Relaxed structures from a DFT study of the aqueous oxidation of the Si-Ge bond of Si(GeH3)(OH)2-GeH3 (a cluster model of SiGe) by H2O2 with HCl; 3 further explicit waters, its parts already together, multistep oxidation

They can include metastable forms and fragments. Learned potentials proposed many of the starting structures.

The reactants' complex (1 Cl, 2 Ge, 17 H, 7 O and 1 Si atoms, singlet), relaxed in B3LYP-D4 in a continuum of water:
28
pbc="F F F"
O -0.852 -0.044 1.041
Si 0.788 -0.351 1.067
O 1.573 0.468 -0.148
Ge 1.153 -2.662 0.565
Ge 1.534 0.413 3.208
O -1.376 2.672 -0.737
O -1.929 2.387 0.559
Cl 1.447 3.49 -0.08
O 0.939 0.017 -2.735
O -2.274 -1.424 -0.833
O -1.478 0.598 -2.312
H -1.408 -0.586 0.427
H 1.285 0.116 -1.81
H 0.505 -3.57 1.629
H 2.659 -2.989 0.501
H 0.526 -3.006 -0.805
H 3.074 0.404 3.287
H 0.989 -0.503 4.324
H 1.041 1.849 3.482
H 1.591 1.467 -0.11
H -1.535 1.499 0.781
H -0.44 2.986 -0.539
H 1.054 -0.92 -2.96
H -0.488 0.344 -2.537
H -1.861 -2.271 -1.071
H -3.221 -1.608 -0.721
H -1.854 -0.177 -1.79
H -1.443 1.4 -1.686

The products' complex (1 Cl, 2 Ge, 17 H, 7 O and 1 Si atoms, singlet), relaxed in B3LYP-D4 in a continuum of water:
28
pbc="F F F"
O -0.167 -1.165 -1.637
Si -0.868 0.092 -0.852
O -1.197 -0.308 0.717
Ge -2.836 0.715 -2.04
Ge 0.067 3.057 -0.116
O 0.829 0.219 2.453
O 0.184 1.351 -0.79
Cl 1.247 -3.42 -0.007
O 2.798 0.564 -0.945
O -1.565 -2.876 1.317
O 2.605 -0.959 1.077
H 0.32 -1.864 -1.135
H 0.019 0.066 1.902
H -3.904 -0.398 -1.975
H -3.449 1.995 -1.434
H -2.532 0.996 -3.526
H -0.318 3.946 -1.305
H 1.474 3.336 0.418
H -1.007 3.023 0.978
H 0.65 -0.202 3.309
H 1.875 0.921 -0.979
H 3.368 1.332 -0.783
H 1.901 -0.495 1.687
H -1.446 -1.252 0.931
H -2.255 -3.335 0.813
H -0.715 -3.196 0.934
H 2.18 -1.808 0.735
H 2.742 -0.337 0.256

An intermediate (1 Cl, 2 Ge, 17 H, 7 O and 1 Si atoms, singlet), relaxed in B3LYP-D4 in a continuum of water:
28
pbc="F F F"
O -1.366 0.136 0.282
Si -0.391 -1.215 0.64
O 1.182 0.086 0.322
Ge 0.426 -2.434 -1.259
Ge 0.465 -1.528 2.869
O -2.676 -2.456 -0.013
O -1.722 -2.289 1.083
Cl 1.535 2.454 2.252
O -0.102 3.423 -1.692
O 1.266 1.108 -2.185
O -0.912 2.641 0.576
H -2.318 -0.047 0.328
H 1.336 0.826 0.971
H 1.96 -2.606 -1.206
H 0.1 -1.72 -2.592
H -0.196 -3.847 -1.332
H -0.26 -0.594 3.864
H 0.239 -2.977 3.352
H 1.976 -1.233 2.966
H -2.502 -3.373 -0.292
H 0.385 2.623 -2.008
H -0.613 3 -0.355
H -0.82 3.566 -2.33
H 1.233 0.495 -0.585
H 0.829 0.448 -2.75
H 2.164 1.193 -2.543
H -0.097 2.672 1.183
H -1.121 1.646 0.452
